Relaxed structures: Ge0.875Sn0.125/Si0.625Ge0.375 on Ge(001)

Each layer is strained to the substrate's lattice, and an alloy is one quasirandom cell.

A superlattice of the two layers (Ge59Si32Sn5), relaxed in r2SCAN:
96
Lattice="7.9903 0 0 0 7.9903 0 0 0 33.7629" pbc="T T T"
Ge 4.01 3.988 0.726
Ge 7.979 4.012 0.702
Ge 0.011 7.966 0.731
Ge 3.992 0.001 0.754
Ge 1.985 4.013 2.108
Ge 6.009 4.004 2.171
Ge 1.987 7.968 2.174
Ge 6.011 7.972 2.173
Ge 1.916 2.026 3.493
Ge 6.081 1.993 3.571
Ge 2.011 5.958 3.598
Ge 5.986 5.987 3.638
Ge 0.047 2.018 5.033
Sn 3.956 2.013 5.047
Ge 0.024 5.969 5.028
Ge 3.976 5.961 5.086
Ge 0.102 7.978 6.413
Ge 0.025 4.005 6.505
Ge 3.873 7.909 6.535
Ge 3.981 4.056 6.626
Sn 6.019 0.05 7.939
Ge 1.967 4.027 8.034
Ge 6.032 3.969 7.954
Ge 1.95 7.95 8.021
Ge 1.917 1.994 9.41
Ge 6.086 2.096 9.482
Ge 1.975 5.99 9.534
Sn 5.988 5.921 9.624
Ge 0.026 2.023 10.969
Sn 3.982 2.017 10.985
Ge 0.102 5.98 11.071
Ge 3.873 5.975 11.101
Ge 0.018 0.008 12.422
Ge 0.048 3.997 12.464
Ge 3.976 7.93 12.547
Ge 3.948 4.055 12.588
Ge 6.033 4.031 13.898
Ge 1.953 7.985 13.925
Ge 6.035 7.958 13.896
Ge 1.954 4.006 13.988
Ge 1.898 1.981 15.327
Ge 6.092 2 15.272
Ge 1.962 6.014 15.403
Ge 6.028 5.994 15.389
Sn 4.005 1.989 16.787
Ge 7.982 1.991 16.83
Ge 3.996 6.006 16.796
Ge 7.989 6.003 16.871
Si 7.983 0.009 18.241
Si 0.024 3.989 18.212
Ge 3.965 4.08 18.289
Ge 4.002 7.909 18.321
Si 6.039 0.007 19.619
Si 1.948 4.008 19.619
Ge 6.039 3.988 19.607
Si 1.95 7.98 19.612
Si 1.98 1.992 20.932
Si 1.956 6 20.949
Si 6.009 1.974 20.957
Ge 6.032 6.018 21.001
Si 3.991 1.989 22.235
Si 0.004 1.989 22.302
Si 3.954 6 22.257
Si 0.043 5.999 22.354
Ge 3.985 0.003 23.631
Si 0.032 3.989 23.63
Ge 3.963 3.99 23.602
Si 0.009 0.004 23.657
Si 1.974 0.027 24.991
Si 1.974 3.967 24.989
Ge 6.018 4.024 24.984
Si 6.017 7.962 24.986
Si 1.985 1.993 26.314
Ge 6.01 1.97 26.343
Ge 2.01 5.997 26.334
Si 5.984 6.019 26.364
Ge 3.957 1.988 27.684
Si 4.013 6.001 27.693
Ge 0.044 1.99 27.751
Ge 7.974 6.001 27.758
Si 0.014 0.004 29.137
Si 0.033 3.991 29.109
Ge 3.967 4.016 29.068
Ge 3.985 7.969 29.097
Si 6.011 0.03 30.436
Ge 6.014 3.962 30.443
Si 1.983 4.001 30.467
Si 1.982 7.981 30.478
Si 1.998 1.996 31.793
Si 5.996 1.964 31.812
Si 2 5.991 31.801
Ge 5.993 6.024 31.795
Si 0.003 1.986 33.127
Si 3.996 1.986 33.122
Si 0.021 5.998 33.115
Si 3.978 5.998 33.142
